Relaxed structures: In0.25Al0.75N/In0.3125Al0.4375Ga0.25N on ZnO(0001)

Each layer is strained to the substrate's lattice, and an alloy is one quasirandom cell.

A superlattice of the two layers (Al29Ga6In13N48), relaxed in r2SCAN:
96
Lattice="6.456 0 0 -3.228 5.5911 0 0 0 31.3728" pbc="T T T"
N 1.771 0.823 0.523
N 4.69 0.825 0.523
N 3.232 3.712 0.64
N 0.002 3.865 0.804
In 0.006 1.789 1.184
Al 3.228 1.821 1.222
Al -1.626 4.676 1.25
Al 1.632 4.673 1.258
N -1.74 4.754 3.122
N 3.226 1.849 3.196
N 1.748 4.741 3.155
N 0.017 1.72 3.301
Al 4.869 0.93 3.816
In -0.016 3.747 3.839
Al 3.251 3.751 3.755
Al 1.594 0.904 3.851
N 3.383 3.804 5.636
N 4.976 1.001 5.691
N 1.496 0.845 5.785
N -0.122 3.65 5.995
In 3.232 1.873 6.44
Al -0.006 1.832 6.475
Al -1.636 4.654 6.472
In 1.661 4.659 6.488
N -0.013 1.84 8.449
N -1.65 4.655 8.414
N 3.222 1.872 8.584
N 1.621 4.653 8.625
Al 1.613 0.91 9.047
Al -0.029 3.735 9.037
Al 4.822 0.927 9.098
Al 3.233 3.725 9.118
N 1.73 0.856 10.93
N -0.023 3.868 10.948
N 4.711 0.874 10.964
N 3.231 3.72 11.011
Al 1.612 4.673 11.549
In 0 1.854 11.62
Al 3.219 1.852 11.588
Al -1.632 4.673 11.576
N 3.219 1.872 13.527
N -1.749 4.734 13.466
N 1.736 4.732 13.451
N -0.005 1.727 13.748
Al 3.22 3.745 14.128
Al 1.638 0.908 14.162
Al 4.806 0.905 14.158
In -0.002 3.792 14.212
N 1.736 0.817 16.036
N 4.718 0.813 16.044
N 3.224 3.76 16.097
N 0.001 3.863 16.344
In 0.002 1.791 16.748
Ga 3.225 1.841 16.76
Al -1.633 4.679 16.764
Al 1.632 4.677 16.784
N -1.718 4.791 18.641
N 1.719 4.783 18.681
N 3.227 1.825 18.791
N 0.01 1.737 18.874
Ga 3.248 3.766 19.33
Al 1.594 0.918 19.406
Al 4.869 0.941 19.4
In -0.019 3.774 19.384
N 1.531 0.866 21.326
N 4.94 0.99 21.293
N 3.347 3.804 21.27
N -0.099 3.695 21.525
Ga 0.018 1.859 22.065
In 3.217 1.885 22.064
Ga -1.633 4.674 22.121
In 1.649 4.661 22.122
N 0.136 1.944 24.086
N 3.098 1.966 24.204
N 1.628 4.522 24.249
N -1.63 4.669 24.155
Al 1.62 0.942 24.747
In 4.85 0.962 24.797
Al 0.001 3.741 24.758
Al 3.227 3.737 24.823
N 1.699 0.847 26.644
N 3.231 3.768 26.746
N -0.008 3.866 26.698
N 4.747 0.858 26.901
Al -1.622 4.679 27.328
Ga 3.199 1.869 27.407
Al 1.616 4.655 27.37
In 0.033 1.871 27.455
N -1.719 4.759 29.239
N 1.705 4.728 29.271
N 3.208 1.832 29.395
N -0.001 1.722 29.595
Al 1.637 0.899 30.016
Al 4.806 0.892 29.993
Ga 3.225 3.739 29.99
In -0.016 3.791 30.046

A superlattice of the two layers (Al26Ga7In15N48), relaxed in r2SCAN:
96
Lattice="6.456 0 0 -3.228 5.5911 0 0 0 31.3728" pbc="T T T"
N -0.006 1.669 0.55
N -1.76 4.723 0.578
N 3.211 1.838 0.828
N 1.723 4.706 0.806
Al 1.554 0.885 1.287
Al 4.879 0.924 1.295
In -0.059 3.664 1.274
Al 3.252 3.738 1.294
N 5.014 1.032 3.148
N 3.408 3.809 3.137
N 1.477 0.85 3.215
N -0.114 3.65 3.428
Al 0.01 1.849 3.946
In 3.233 1.861 3.855
Al -1.618 4.663 3.924
In 1.666 4.674 3.898
N -1.627 4.668 5.841
N 0.007 1.853 5.886
N 3.239 1.88 5.992
N 1.639 4.664 6.031
Al 1.639 0.919 6.459
Al 4.832 0.933 6.508
Al 3.248 3.733 6.526
Al -0.007 3.754 6.451
N 1.755 0.862 8.32
N -0.005 3.887 8.34
N 4.72 0.879 8.365
N 3.244 3.727 8.418
In 0.022 1.868 8.959
Al 3.229 1.851 8.99
Al -1.609 4.687 8.961
Al 1.62 4.683 8.953
N -1.721 4.75 10.834
N 3.221 1.86 10.924
N 1.73 4.735 10.855
N 0.017 1.736 11.048
Al 1.608 0.912 11.55
Al 4.855 0.932 11.51
Al 3.248 3.753 11.454
In -0.011 3.759 11.597
N 3.372 3.792 13.336
N 4.955 1 13.375
N 1.512 0.852 13.453
N -0.123 3.647 13.735
Al -0.004 1.801 14.131
Al -1.652 4.675 14.135
In 3.23 1.865 14.176
In 1.668 4.674 14.193
N -0.013 1.688 16.048
N -1.739 4.763 16.021
N 3.214 1.809 16.343
N 1.687 4.746 16.317
Al 1.55 0.897 16.78
Al 4.88 0.944 16.832
In -0.075 3.688 16.769
Ga 3.257 3.754 16.816
N 1.497 0.865 18.699
N 4.971 1.024 18.704
N 3.366 3.802 18.719
N -0.106 3.69 18.907
In 3.203 1.866 19.424
Ga 0.027 1.873 19.494
Ga -1.626 4.681 19.525
In 1.643 4.672 19.469
N 0.14 1.95 21.478
N -1.624 4.675 21.527
N 3.096 1.968 21.558
N 1.63 4.525 21.595
Al 1.629 0.944 22.109
In 4.84 0.96 22.145
Al 0.007 3.754 22.116
Al 3.225 3.739 22.174
N 1.711 0.845 23.982
N -0.005 3.881 24.03
N 3.23 3.769 24.094
N 4.743 0.857 24.241
In 0.04 1.882 24.734
Al -1.614 4.683 24.66
Al 1.61 4.658 24.713
Ga 3.197 1.863 24.753
N 1.684 4.723 26.61
N -1.699 4.761 26.554
N 3.2 1.815 26.737
N 0.009 1.728 26.832
Ga 3.238 3.743 27.249
Al 1.596 0.899 27.327
Al 4.844 0.91 27.276
In -0.032 3.751 27.387
N 1.542 0.847 29.225
N 4.91 0.959 29.154
N 3.335 3.759 29.188
N -0.092 3.654 29.519
Ga -0.008 1.779 29.947
In 3.224 1.841 30.017
Ga -1.653 4.666 29.999
In 1.663 4.666 30.043
